Relaxed surfaces of NaCrTiO4 (P21/m)

Miller indices refer to the conventional cell with roughly a = 5.1 Å, b = 5.9 Å, c = 5.9 Å, beta = 106.7°. A slab's termination, or an adsorbate's site, needn't be the most stable one. Unless it was free, the lattice is the bulk crystal's, which may come from another functional.

A (001) slab (4 Cr, 4 Na, 16 O and 4 Ti atoms), relaxed in r2SCAN:
28
Lattice="5.0578 0 0 0 5.8743 0 0 0 26.0855" pbc="T T F"
Na 4.121 4.406 7.688
O 0.764 1.469 9.23
O 3.355 2.95 9.186
O 0.742 4.406 9.179
O 3.355 5.861 9.186
Cr 2.488 1.469 10.191
Cr 2.466 4.406 10.184
Ti 5.014 0.013 10.255
Ti 5.014 2.925 10.255
O 4.155 4.406 11.239
O 4.195 1.469 11.258
O 1.623 2.939 11.253
O 1.623 5.873 11.253
Na 0.851 1.469 13.03
Na 2.641 4.406 13.055
O 1.869 0.002 14.833
O 4.395 1.469 14.846
O 1.869 2.936 14.833
O 4.355 4.406 14.827
Ti 3.536 2.95 15.831
Ti 3.536 5.862 15.831
Cr 1.026 1.469 15.902
Cr 1.004 4.406 15.895
O 0.137 0.013 16.9
O 2.75 1.469 16.907
O 0.137 2.924 16.9
O 2.728 4.406 16.856
Na 4.428 1.469 18.398

A (001) slab (4 Cr, 4 Na, 16 O and 4 Ti atoms, net moment 0.2 μB), relaxed in r2SCAN with the first 10 atoms held:
28
Lattice="5.0578 0 0 0 5.8743 0 0 0 24.3179" pbc="T T F"
Ti 0 0 10.231
Ti 0 2.937 10.231
Cr 2.514 4.406 10.174
Cr 2.544 1.469 10.289
O 4.201 4.406 11.225
O 4.271 1.469 11.272
O 1.665 2.955 11.27
O 1.665 5.857 11.27
Na 0.83 1.469 13.046
Na 2.662 4.406 13.053
Na 2.362 1.469 7.518
Na 4.266 4.406 7.539
O 3.386 0.017 9.153
O 0.857 1.469 9.21
O 3.386 2.92 9.153
O 0.798 4.406 9.16
O 1.767 0.006 14.722
O 1.767 2.931 14.722
O 4.282 4.406 14.748
O 4.312 1.469 14.778
Cr 0.913 4.406 15.718
Cr 0.929 1.469 15.809
Ti 3.482 0.007 15.874
Ti 3.482 2.93 15.874
O 0.086 2.96 16.731
O 2.578 4.406 16.71
O 0.086 5.851 16.731
O 2.619 1.469 16.756

A (12-2) slab (12 Cr, 12 Na, 48 O and 12 Ti atoms), relaxed in r2SCAN:
84
Lattice="8.2901 0 0 -2.2171 9.9975 0 0 0 25.6501" pbc="T T F"
Na 5.755 2.881 7.569
O 1.167 4.492 7.692
O 2.723 6.884 7.713
O 4.211 9.368 7.686
O 1.796 0.612 7.844
O -0.406 1.912 7.758
O 3.37 3.141 7.822
O 4.918 5.496 7.844
Cr 4.584 7.484 7.846
O 6.451 8.131 7.837
Cr 1.446 2.591 7.903
Ti 8.07 0.075 7.973
Ti 2.858 5.081 8.028
Na 0.204 6.696 7.966
Na 2.655 8.791 9.397
Ti 2.158 0.421 9.641
Ti 5.274 5.411 9.687
O 4.735 7.37 9.743
O 3.978 0.979 9.839
O 1.703 2.396 9.78
Cr 3.619 2.938 9.776
O 5.531 3.512 9.836
O 3.234 4.89 9.832
O -1.253 6.052 9.83
Cr -1.678 7.997 9.808
O 0.263 8.533 9.8
O -2.068 9.955 9.796
Na 7.678 2.152 10.305
Na 1.694 4.252 11.478
O 2.276 0.329 11.732
O 5.329 5.411 11.723
O 3.754 2.84 11.777
Cr 5.645 3.459 11.846
O -0.708 3.992 11.847
O -1.467 7.84 11.787
Cr 0.464 8.384 11.785
Ti 4.067 0.916 11.854
O 6.038 1.511 11.879
Ti -1.125 5.937 11.897
O 0.816 6.431 11.889
O 2.345 9.002 11.866
Na 4.366 7.567 12.138
Na -1.431 9.736 13.515
O 4.335 0.874 13.763
Ti 6.277 1.368 13.755
O 5.86 3.313 13.805
Cr -0.494 3.846 13.806
O -0.886 5.794 13.773
Ti 1.085 6.389 13.798
O 0.589 8.301 13.786
O -0.178 1.894 13.929
O 1.397 4.465 13.875
O 2.876 6.976 13.92
Cr 2.471 8.919 13.867
O 4.401 9.463 13.865
Na 3.458 3.053 14.174
Na 5.763 5.152 15.347
O 6.404 1.253 15.822
O 1.917 2.415 15.82
O -0.38 3.793 15.816
O 1.174 6.326 15.813
Cr 4.612 9.305 15.844
Cr 1.532 4.366 15.876
O 3.449 4.908 15.872
O 5.003 7.347 15.856
O 2.672 8.769 15.852
O -1.801 9.933 15.909
Ti -0.122 1.894 15.965
Ti 2.993 6.883 16.011
Na 0.28 8.512 16.255
Ti 2.294 2.224 17.624
Na 4.948 0.609 17.686
Cr 3.705 4.714 17.749
Ti 5.372 7.23 17.679
O 0.233 1.809 17.808
O 1.782 4.164 17.83
O 3.355 6.693 17.808
O 4.773 9.171 17.815
Cr -1.649 9.818 17.806
O 2.429 0.421 17.939
O 5.557 5.393 17.893
O 3.985 2.813 17.96
O -1.277 7.934 17.966
Na -0.604 4.424 18.083
